Relaxed structures: I4/mcm Zr2Ni(110) on Cmcm ZrSi2(010)

3 cells of Zr2Ni(110) on 5 of ZrSi2(010), with [1-1-1] along [101]; the film is strained by −1.2% and −4.7% in the plane and +3.8% along its normal. The learned potential PET-MAD placed the film on the substrate, for up to three pairs of terminations. DFT then relaxed up to 6 Å on each side of the interface, with the rest of the substrate held and the rest of the film rigid, and the same atoms of each slab alone.

The interface (18 Ni, 40 Si and 56 Zr atoms), relaxed in r2SCAN+rVV10:
114
Lattice="3.6636 3.682 0 -10.9909 7.3641 0 0 0 40.32" pbc="T T F"
Zr -4.583 3.681 6.625
Zr -0.92 3.681 6.625
Zr 2.744 3.681 6.625
Zr -8.247 7.363 6.625
Zr -4.583 7.363 6.625
Si 0.914 1.838 6.962
Si -6.413 5.52 6.962
Si -2.75 5.52 6.962
Si 0.914 5.52 6.962
Si -6.413 9.202 6.962
Si -0.917 1.84 8.649
Si -4.581 5.522 8.649
Si -0.917 5.522 8.649
Si -8.244 9.204 8.649
Si -4.581 9.204 8.649
Zr -2.749 3.68 9.557
Zr 0.915 3.68 9.557
Zr -10.076 7.362 9.557
Zr -6.413 7.362 9.557
Zr -2.749 7.362 9.557
Si -2.748 1.841 11.669
Si 0.916 1.841 11.669
Si -4.58 3.682 11.671
Si -0.916 3.682 11.671
Si 2.748 3.682 11.671
Si -6.411 5.523 11.669
Si -2.748 5.523 11.669
Si -8.243 7.364 11.671
Si -4.58 7.364 11.671
Si -6.411 9.205 11.669
Zr -0.916 1.841 13.807
Zr -8.243 5.523 13.807
Zr -4.58 5.523 13.807
Zr -0.916 5.523 13.807
Zr -8.243 9.205 13.807
Si -2.748 3.682 14.602
Si 0.916 3.682 14.602
Si -10.075 7.364 14.602
Si -6.411 7.364 14.602
Si -2.748 7.364 14.602
Si -4.58 3.678 16.141
Si 2.752 3.683 16.144
Si -8.248 7.364 16.137
Si -0.916 3.68 16.154
Si -4.581 7.361 16.161
Zr -2.765 5.531 16.905
Zr 0.94 5.502 16.916
Zr -6.404 9.196 16.92
Zr 0.907 1.853 17.005
Zr -6.417 5.521 17.006
Si -2.716 3.682 18.978
Si -0.919 5.488 18.98
Si -10.086 7.342 18.975
Si -8.215 9.221 18.985
Si -4.47 5.448 19.125
Si -2.693 7.245 19.121
Si -6.477 7.445 19.148
Si -4.672 9.231 19.151
Si -1.05 1.848 19.258
Si 0.911 3.818 19.254
Zr 1.068 1.68 21.08
Zr -6.34 5.429 21.096
Zr -4.212 3.286 21.228
Zr -1.112 3.897 21.22
Zr -4.657 7.402 21.217
Zr -6.805 9.655 21.256
Zr 1.811 4.63 22.082
Zr -3.002 5.783 23.025
Zr -7.959 7.148 22.963
Ni 0.008 2.78 23.357
Ni -2.433 3.309 23.441
Ni -8.559 9.62 23.355
Ni -4.932 4.064 23.537
Ni -6.054 8.893 23.54
Ni -3.66 8.318 23.577
Zr -0.486 5.228 24.337
Zr -10.494 7.718 24.285
Zr -5.497 6.471 24.459
Zr -1.39 2.356 25.879
Zr 1.416 3.226 25.878
Zr -3.424 4.423 25.932
Zr -8.348 5.716 25.939
Zr -7.568 8.533 25.901
Zr -2.645 7.244 25.953
Zr -0.607 5.248 27.431
Zr -5.492 6.475 27.431
Zr -10.377 7.702 27.431
Ni 0.004 2.793 28.285
Ni -2.437 3.407 28.281
Ni -4.881 4.021 28.285
Ni -3.658 8.317 28.281
Ni -6.102 8.93 28.285
Ni -8.543 9.544 28.281
Zr 1.834 4.635 29.142
Zr -3.05 5.863 29.142
Zr -7.935 7.09 29.142
Zr 1.016 1.743 30.692
Zr -3.869 2.97 30.692
Zr -1.014 3.847 30.697
Zr -5.899 5.074 30.697
Zr -5.09 7.88 30.692
Zr -7.12 9.983 30.697
Zr 1.832 4.634 32.115
Zr -3.053 5.862 32.115
Zr -7.937 7.089 32.115
Ni -0.001 2.796 33.018
Ni -2.444 3.41 33.033
Ni -4.886 4.023 33.018
Ni -3.665 8.32 33.033
Ni -6.107 8.932 33.018
Ni -8.55 9.547 33.033
Zr -0.61 5.253 33.723
Zr -5.495 6.48 33.723
Zr -10.38 7.708 33.723

The strained slab of I4/mcm Zr2Ni(110) alone (18 Ni and 36 Zr atoms), relaxed in r2SCAN+rVV10:
54
Lattice="3.6636 3.682 0 -10.9909 7.3641 0 0 0 25.6" pbc="T T F"
Zr 1.059 1.675 6.598
Zr -3.826 2.903 6.598
Zr -1.034 3.881 6.598
Zr -5.919 5.109 6.598
Zr -5.047 7.812 6.598
Zr -7.14 10.018 6.598
Zr 1.844 4.619 7.835
Zr -3.041 5.847 7.835
Zr -7.926 7.074 7.835
Ni 0.012 2.778 8.815
Ni -4.872 4.006 8.815
Ni -6.094 8.915 8.815
Ni -2.43 3.392 8.852
Ni -3.651 8.301 8.852
Ni -8.536 9.529 8.852
Zr -0.598 5.233 9.654
Zr -5.483 6.46 9.654
Zr -10.368 7.687 9.654
Zr -1.414 2.341 11.174
Zr 1.439 3.215 11.175
Zr -3.446 4.442 11.175
Zr -8.331 5.67 11.175
Zr -2.636 7.25 11.174
Zr -7.52 8.477 11.174
Zr -0.599 5.233 12.7
Zr -5.484 6.461 12.7
Zr -10.369 7.688 12.7
Ni 0.012 2.779 13.555
Ni -2.429 3.393 13.55
Ni -4.873 4.006 13.555
Ni -3.65 8.302 13.55
Ni -6.094 8.915 13.555
Ni -8.535 9.53 13.55
Zr 1.842 4.621 14.412
Zr -3.043 5.848 14.412
Zr -7.927 7.076 14.412
Zr 1.024 1.729 15.961
Zr -3.861 2.956 15.961
Zr -1.006 3.832 15.966
Zr -5.891 5.06 15.966
Zr -5.083 7.865 15.961
Zr -7.112 9.969 15.966
Zr 1.84 4.62 17.384
Zr -3.045 5.847 17.384
Zr -7.93 7.075 17.384
Ni 0.007 2.781 18.287
Ni -2.436 3.396 18.302
Ni -4.878 4.009 18.287
Ni -3.657 8.305 18.302
Ni -6.099 8.918 18.287
Ni -8.542 9.533 18.302
Zr -0.602 5.239 18.993
Zr -5.487 6.466 18.993
Zr -10.372 7.693 18.993

The interface (18 Ni, 40 Si and 56 Zr atoms), relaxed in r2SCAN+rVV10:
114
Lattice="3.6636 3.682 0 -10.9909 7.3641 0 0 0 40.96" pbc="T T F"
Si -0.919 1.839 6.712
Si -4.582 5.521 6.712
Si -0.919 5.521 6.712
Si -8.246 9.203 6.712
Si -4.582 9.203 6.712
Zr -2.751 3.681 7.301
Zr 0.913 3.681 7.301
Zr -10.078 7.363 7.301
Zr -6.414 7.363 7.301
Zr -2.751 7.363 7.301
Si -2.748 1.842 9.415
Si 0.916 1.842 9.415
Si -4.581 3.683 9.418
Si -0.918 3.683 9.418
Si 2.746 3.683 9.418
Si -6.412 5.524 9.415
Si -2.748 5.524 9.415
Si -8.245 7.365 9.418
Si -4.581 7.365 9.418
Si -6.412 9.206 9.415
Zr -0.916 1.841 11.566
Zr -8.243 5.523 11.566
Zr -4.58 5.523 11.566
Zr -0.916 5.523 11.566
Zr -8.243 9.205 11.566
Si -2.748 3.682 12.361
Si 0.916 3.682 12.361
Si -10.075 7.364 12.361
Si -6.411 7.364 12.361
Si -2.748 7.364 12.361
Si -4.58 3.682 13.902
Si -0.916 3.682 13.902
Si 2.748 3.682 13.902
Si -8.243 7.364 13.902
Si -4.58 7.364 13.902
Zr -2.748 1.841 14.697
Zr 0.916 1.841 14.697
Zr -6.411 5.523 14.697
Zr -2.748 5.523 14.697
Zr -6.411 9.205 14.697
Si -0.936 1.836 16.846
Si -2.762 3.667 16.848
Si 0.865 3.669 16.857
Si -8.229 5.547 16.886
Si -4.577 5.528 16.862
Si -0.932 5.479 16.864
Si -10.032 7.373 16.86
Si -6.391 7.376 16.873
Si -2.752 7.368 16.852
Si -8.219 9.205 16.856
Zr -4.571 3.619 18.934
Zr 2.733 3.692 18.893
Zr -0.964 3.655 19.04
Zr -4.558 7.403 19.007
Zr -8.2 7.386 19.052
Si 0.902 1.829 19.564
Si -2.998 5.44 19.959
Si -6.14 5.533 20.057
Si -6.351 9.48 20.295
Si 0.76 5.26 20.391
Zr -0.57 1.461 21.848
Zr 2.286 2.421 21.807
Zr -1.596 6.5 21.827
Zr -2.4 3.677 21.939
Zr -6.805 7.482 21.938
Zr -4.125 8.528 21.924
Zr -4.585 5.623 22.653
Zr -9.608 6.839 23.189
Zr 0.321 4.444 23.253
Ni -2.796 7.482 24.04
Ni 0.864 1.948 24.138
Ni -4.003 3.295 24.116
Ni -1.539 2.606 24.196
Ni -5.277 7.977 24.167
Ni -7.727 8.653 24.167
Zr -2.224 5.117 24.94
Zr -7.043 6.161 24.946
Zr 2.7 3.781 25
Zr -3.014 2.152 26.485
Zr -0.145 3.01 26.519
Zr -5.04 4.227 26.524
Zr -4.207 7.056 26.523
Zr -9.111 8.269 26.518
Zr -6.25 9.126 26.484
Zr 2.698 3.798 28.024
Zr -2.187 5.026 28.024
Zr -7.072 6.253 28.024
Ni 0.868 1.958 28.874
Ni -1.576 2.571 28.879
Ni -4.016 3.185 28.874
Ni -2.797 7.48 28.879
Ni -5.238 8.095 28.874
Ni -7.682 8.708 28.879
Zr 0.255 4.413 29.736
Zr -4.63 5.641 29.736
Zr -9.515 6.868 29.736
Zr -0.564 1.521 31.285
Zr 2.291 2.397 31.291
Zr -2.594 3.624 31.291
Zr -1.785 6.43 31.285
Zr -6.67 7.658 31.285
Zr -3.815 8.534 31.291
Zr 0.252 4.412 32.708
Zr -4.632 5.639 32.708
Zr -9.517 6.867 32.708
Ni 0.862 1.961 33.626
Ni -1.581 2.573 33.611
Ni -4.023 3.188 33.626
Ni -2.802 7.483 33.611
Ni -5.244 8.097 33.626
Ni -7.686 8.71 33.611
Zr 2.695 3.804 34.317
Zr -2.19 5.031 34.317
Zr -7.075 6.258 34.317

The interface (18 Ni, 40 Si and 56 Zr atoms), relaxed in r2SCAN+rVV10:
114
Lattice="3.6636 3.682 0 -10.9909 7.3641 0 0 0 40.32" pbc="T T F"
Zr -4.583 3.681 6.944
Zr -0.92 3.681 6.944
Zr 2.744 3.681 6.944
Zr -8.247 7.363 6.944
Zr -4.583 7.363 6.944
Si 0.914 1.838 7.282
Si -6.413 5.52 7.282
Si -2.75 5.52 7.282
Si 0.914 5.52 7.282
Si -6.413 9.202 7.282
Si -0.917 1.84 8.969
Si -4.581 5.522 8.969
Si -0.917 5.522 8.969
Si -8.244 9.204 8.969
Si -4.581 9.204 8.969
Zr -2.749 3.68 9.876
Zr 0.915 3.68 9.876
Zr -10.076 7.362 9.876
Zr -6.413 7.362 9.876
Zr -2.749 7.362 9.876
Si -2.748 1.841 11.988
Si 0.916 1.841 11.988
Si -4.58 3.682 11.99
Si -0.916 3.682 11.99
Si 2.748 3.682 11.99
Si -6.411 5.523 11.988
Si -2.748 5.523 11.988
Si -8.243 7.364 11.99
Si -4.58 7.364 11.99
Si -6.411 9.205 11.988
Zr -0.916 1.841 14.126
Zr -8.243 5.523 14.126
Zr -4.58 5.523 14.126
Zr -0.916 5.523 14.126
Zr -8.243 9.205 14.126
Si -2.748 3.682 14.921
Si 0.916 3.682 14.921
Si -10.075 7.364 14.921
Si -6.411 7.364 14.921
Si -2.748 7.364 14.921
Si -4.596 7.354 16.444
Si -4.58 3.683 16.451
Si -0.894 3.684 16.471
Si 2.749 3.676 16.509
Si -8.258 7.371 16.492
Zr -2.745 1.872 17.195
Zr -6.422 5.499 17.172
Zr -2.756 5.534 17.213
Zr -6.399 9.172 17.32
Zr 0.904 1.845 17.434
Si -4.576 5.463 19.333
Si -0.975 5.646 19.328
Si -6.354 7.115 19.311
Si -4.438 9.077 19.332
Si -1.139 2.016 19.438
Si -2.756 3.799 19.42
Si 0.813 4.041 19.393
Si -2.781 7.334 19.417
Si -8.142 9.002 19.4
Si -10.072 7.255 19.545
Ni -8.024 7.048 20.995
Zr 0.843 2.147 21.069
Ni -2.799 5.607 21.242
Zr -6.197 8.842 21.308
Zr -4.598 3.721 21.411
Ni 2.203 4.367 21.407
Ni -0.236 4.87 21.409
Ni -5.368 6.289 21.391
Ni -10.229 7.37 22.111
Zr -1.923 3.115 22.339
Zr -3.523 8.092 22.408
Zr -8.327 9.261 23.079
Zr 0.659 4.033 23.995
Zr -4.245 5.213 24.045
Zr -1.435 5.989 24.055
Zr -6.25 7.196 24.064
Zr -0.201 1.182 24.235
Zr -9.109 6.333 24.254
Zr -2.238 3.191 25.517
Zr -3.401 8.019 25.555
Zr -8.323 9.289 25.804
Ni 2.064 4.377 26.508
Ni -0.377 4.991 26.503
Ni -2.821 5.605 26.508
Ni -5.261 6.219 26.503
Ni -7.706 6.832 26.508
Ni -10.146 7.446 26.503
Zr 0.232 2.537 27.356
Zr -4.653 3.764 27.356
Zr -5.874 8.673 27.356
Zr 3.082 3.337 28.884
Zr -1.803 4.564 28.884
Zr 1.045 5.417 28.888
Zr -6.688 5.792 28.884
Zr -3.84 6.644 28.888
Zr -8.725 7.872 28.888
Zr 0.23 2.536 30.432
Zr -4.655 3.763 30.432
Zr -5.876 8.672 30.432
Ni 2.066 4.376 31.235
Ni -0.379 4.992 31.236
Ni -2.819 5.604 31.235
Ni -5.264 6.219 31.236
Ni -7.704 6.831 31.235
Ni -10.148 7.446 31.236
Zr -2.212 3.149 32.248
Zr -3.433 8.058 32.248
Zr -8.318 9.285 32.248
Zr 0.611 3.88 33.437
Zr -4.274 5.108 33.437
Zr -9.159 6.335 33.437
Zr -0.151 1.195 33.452
Zr -1.373 6.104 33.452
Zr -6.257 7.331 33.452

The strained slab of I4/mcm Zr2Ni(110) alone (18 Ni and 36 Zr atoms), relaxed in r2SCAN+rVV10:
54
Lattice="3.6636 3.682 0 -10.9909 7.3641 0 0 0 25.6" pbc="T T F"
Zr 0.215 2.516 6.642
Zr -4.67 3.743 6.642
Zr -5.891 8.652 6.642
Ni 2.047 4.356 7.27
Ni -0.395 4.97 7.28
Ni -2.837 5.583 7.27
Ni -5.28 6.197 7.28
Ni -7.722 6.81 7.27
Ni -10.165 7.424 7.28
Zr -2.227 3.127 8.227
Zr -3.448 8.037 8.227
Zr -8.333 9.264 8.227
Zr -0.191 1.106 9.65
Zr -1.413 6.016 9.65
Zr -6.297 7.243 9.65
Zr 0.624 3.921 9.651
Zr -4.261 5.149 9.651
Zr -9.146 6.376 9.651
Zr -2.225 3.128 11.194
Zr -3.447 8.037 11.194
Zr -8.332 9.265 11.194
Ni 2.049 4.355 12.049
Ni -0.392 4.969 12.044
Ni -2.836 5.582 12.049
Ni -5.277 6.196 12.044
Ni -7.721 6.809 12.049
Ni -10.162 7.424 12.044
Zr 0.217 2.514 12.897
Zr -4.668 3.741 12.897
Zr -5.889 8.651 12.897
Zr 3.067 3.315 14.425
Zr -1.818 4.542 14.425
Zr 1.03 5.394 14.43
Zr -6.703 5.769 14.425
Zr -3.855 6.622 14.43
Zr -8.74 7.849 14.43
Zr 0.214 2.513 15.973
Zr -4.67 3.741 15.973
Zr -5.892 8.65 15.973
Ni 2.051 4.354 16.776
Ni -0.394 4.969 16.777
Ni -2.834 5.581 16.776
Ni -5.279 6.196 16.777
Ni -7.719 6.808 16.776
Ni -10.164 7.424 16.777
Zr -2.228 3.126 17.788
Zr -3.449 8.036 17.788
Zr -8.334 9.263 17.788
Zr -0.167 1.172 18.993
Zr 0.595 3.858 18.978
Zr -4.29 5.085 18.978
Zr -1.388 6.082 18.993
Zr -9.174 6.312 18.978
Zr -6.273 7.309 18.993
